Relaxed structures from a DFT study of atomic F adsorbed on Ge(100)-(2×1), with one H on each dimer atom

They can include metastable forms and reference structures, such as a clean host or a free molecule. Learned potentials proposed many of the starting structures, and made any amorphous part.

A slab (FGe56H24, net moment 1 μB), relaxed in r2SCAN+rVV10 with the first 32 atoms held:
81
Lattice="11.3135 0 0 0 11.3135 0 0 0 28" pbc="T T F"
H 3.677 0.849 5.007
H 9.331 0.846 5
H 4.808 1.98 5.007
H 10.467 1.982 5
H 0.846 3.674 5
H 6.505 3.677 5.007
H 1.982 4.811 5
H 7.637 4.808 5.007
H 3.674 6.503 5
H 9.334 6.505 5.007
H 4.811 7.639 5
H 10.465 7.637 5.007
H 0.849 9.334 5.007
H 6.503 9.331 5
H 1.98 10.465 5.007
H 7.639 10.467 5
Ge 2.828 0 5.937
Ge 8.485 0 5.937
Ge 0 2.828 5.937
Ge 5.657 2.828 5.937
Ge 2.828 5.657 5.937
Ge 8.485 5.657 5.937
Ge 0 8.485 5.937
Ge 5.657 8.485 5.937
Ge 1.414 1.414 7.352
Ge 7.071 1.414 7.352
Ge 4.243 4.243 7.352
Ge 9.899 4.243 7.352
Ge 1.414 7.071 7.352
Ge 7.071 7.071 7.352
Ge 4.243 9.899 7.352
Ge 9.899 9.899 7.352
Ge 11.293 0.021 8.758
Ge 2.821 2.845 8.757
Ge 8.512 2.802 8.758
Ge 0.007 5.641 8.757
Ge 5.63 5.684 8.759
Ge 2.851 8.463 8.759
Ge 8.468 8.493 8.758
Ge 5.672 11.306 8.757
Ge 4.26 1.431 10.116
Ge 7.071 4.242 10.075
Ge 9.882 7.053 10.116
Ge 1.414 9.899 10.084
Ge 1.417 4.25 10.217
Ge 7.064 9.896 10.218
Ge 9.902 1.411 10.258
Ge 4.24 7.073 10.261
Ge 0.002 8.479 11.448
Ge 2.834 11.311 11.447
Ge 5.694 2.854 11.487
Ge 8.459 5.618 11.487
Ge 0.032 2.831 11.684
Ge 2.801 5.654 11.695
Ge 5.659 8.512 11.696
Ge 8.482 11.281 11.685
Ge 1.495 1.328 12.994
Ge 7 1.453 13.003
Ge 4.277 4.153 12.991
Ge 9.86 4.313 13.004
Ge 7.159 7.035 12.991
Ge 1.337 7.16 13.009
Ge 9.984 9.817 12.994
Ge 4.152 9.975 13.01
Ge 5.121 0.52 14.267
Ge 3.352 2.283 14.267
Ge 8.35 2.963 14.338
Ge 5.626 5.686 14.318
Ge 10.793 6.192 14.267
Ge 9.029 7.96 14.267
Ge 2.295 9.018 14.277
Ge 0.528 10.784 14.25
F 4.414 6.899 14.801
H 9.117 2.196 15.442
H 5.503 0.151 15.71
H 2.976 2.671 15.706
H 6.137 5.175 15.675
H 11.161 5.809 15.71
H 8.641 8.335 15.707
H 2.63 8.682 15.733
H 0.13 11.181 15.682

A slab (FGe56H24, net moment 1 μB), relaxed in r2SCAN+rVV10 with the first 32 atoms held:
81
Lattice="11.3135 0 0 0 11.3135 0 0 0 28" pbc="T T F"
H 3.677 0.849 5.007
H 9.331 0.846 5
H 4.808 1.98 5.007
H 10.467 1.982 5
H 0.846 3.674 5
H 6.505 3.677 5.007
H 1.982 4.811 5
H 7.637 4.808 5.007
H 3.674 6.503 5
H 9.334 6.505 5.007
H 4.811 7.639 5
H 10.465 7.637 5.007
H 0.849 9.334 5.007
H 6.503 9.331 5
H 1.98 10.465 5.007
H 7.639 10.467 5
Ge 2.828 0 5.937
Ge 8.485 0 5.937
Ge 0 2.828 5.937
Ge 5.657 2.828 5.937
Ge 2.828 5.657 5.937
Ge 8.485 5.657 5.937
Ge 0 8.485 5.937
Ge 5.657 8.485 5.937
Ge 1.414 1.414 7.352
Ge 7.071 1.414 7.352
Ge 4.243 4.243 7.352
Ge 9.899 4.243 7.352
Ge 1.414 7.071 7.352
Ge 7.071 7.071 7.352
Ge 4.243 9.899 7.352
Ge 9.899 9.899 7.352
Ge 11.293 0.02 8.757
Ge 2.825 2.843 8.757
Ge 8.511 2.802 8.759
Ge 0.002 5.643 8.758
Ge 5.63 5.684 8.761
Ge 2.853 8.461 8.757
Ge 8.471 8.488 8.758
Ge 5.67 11.311 8.758
Ge 4.268 1.441 10.128
Ge 7.072 4.242 10.079
Ge 9.873 7.045 10.129
Ge 1.416 9.897 10.08
Ge 1.415 4.243 10.207
Ge 7.07 9.898 10.207
Ge 9.903 1.41 10.255
Ge 4.24 7.073 10.263
Ge 2.833 0.002 11.443
Ge 11.312 8.48 11.443
Ge 5.695 2.875 11.51
Ge 8.438 5.618 11.511
Ge 0.035 2.835 11.677
Ge 2.798 5.648 11.688
Ge 5.665 8.515 11.688
Ge 8.479 11.278 11.677
Ge 1.501 1.333 12.994
Ge 6.997 1.435 12.997
Ge 4.29 4.19 13.021
Ge 9.877 4.316 12.998
Ge 7.124 7.023 13.021
Ge 1.331 7.153 12.998
Ge 9.98 9.812 12.994
Ge 4.16 9.983 12.998
Ge 0.529 10.784 14.249
Ge 5.116 0.526 14.275
Ge 3.356 2.299 14.266
Ge 8.568 2.744 14.324
Ge 10.788 6.197 14.275
Ge 9.015 7.958 14.266
Ge 2.296 9.017 14.254
Ge 5.626 5.687 14.397
H 4.628 6.686 15.054
H 9.487 1.826 15.157
F 7.675 3.627 15.563
H 5.496 0.146 15.714
H 2.971 2.662 15.709
H 11.168 5.817 15.715
H 8.652 8.343 15.709
H 2.671 8.642 15.697
H 0.149 11.165 15.69

A slab (FGe56H24, net moment 1 μB), relaxed in r2SCAN+rVV10 with the first 32 atoms held:
81
Lattice="11.3135 0 0 0 11.3135 0 0 0 28" pbc="T T F"
H 3.677 0.849 5.007
H 9.331 0.846 5
H 4.808 1.98 5.007
H 10.467 1.982 5
H 0.846 3.674 5
H 6.505 3.677 5.007
H 1.982 4.811 5
H 7.637 4.808 5.007
H 3.674 6.503 5
H 9.334 6.505 5.007
H 4.811 7.639 5
H 10.465 7.637 5.007
H 0.849 9.334 5.007
H 6.503 9.331 5
H 1.98 10.465 5.007
H 7.639 10.467 5
Ge 2.828 0 5.937
Ge 8.485 0 5.937
Ge 0 2.828 5.937
Ge 5.657 2.828 5.937
Ge 2.828 5.657 5.937
Ge 8.485 5.657 5.937
Ge 0 8.485 5.937
Ge 5.657 8.485 5.937
Ge 1.414 1.414 7.352
Ge 7.071 1.414 7.352
Ge 4.243 4.243 7.352
Ge 9.899 4.243 7.352
Ge 1.414 7.071 7.352
Ge 7.071 7.071 7.352
Ge 4.243 9.899 7.352
Ge 9.899 9.899 7.352
Ge 11.29 0.023 8.758
Ge 2.807 2.849 8.759
Ge 8.507 2.806 8.757
Ge 0.024 5.635 8.758
Ge 5.635 5.679 8.758
Ge 2.853 8.461 8.757
Ge 8.463 8.509 8.759
Ge 5.676 11.292 8.758
Ge 4.244 1.418 10.089
Ge 7.07 4.24 10.081
Ge 9.896 7.069 10.084
Ge 1.417 9.902 10.08
Ge 9.897 1.414 10.254
Ge 1.415 4.241 10.252
Ge 4.244 7.07 10.255
Ge 7.07 9.901 10.253
Ge 5.666 2.823 11.449
Ge 8.482 5.654 11.443
Ge 0.023 8.475 11.441
Ge 2.833 11.301 11.451
Ge 8.477 0.007 11.715
Ge 11.308 2.832 11.711
Ge 2.833 5.649 11.712
Ge 5.66 8.485 11.713
Ge 1.49 1.339 13.003
Ge 6.992 1.498 13.02
Ge 4.331 4.157 12.998
Ge 9.81 4.324 13.003
Ge 7.151 6.984 12.998
Ge 1.339 7.139 13.008
Ge 9.972 9.81 12.982
Ge 4.173 9.981 13.012
Ge 5.133 0.53 14.274
Ge 3.365 2.294 14.256
Ge 7.954 3.362 14.274
Ge 6.188 5.125 14.26
Ge 10.778 6.185 14.258
Ge 9.014 7.95 14.251
Ge 2.309 9.003 14.261
Ge 0.533 10.777 14.259
H 9.619 11.263 15.472
F 8.725 0.165 15.638
H 5.5 0.155 15.717
H 2.977 2.679 15.693
H 8.332 3.01 15.718
H 5.804 5.511 15.698
H 11.155 5.81 15.701
H 8.644 8.341 15.69
H 2.679 8.628 15.706
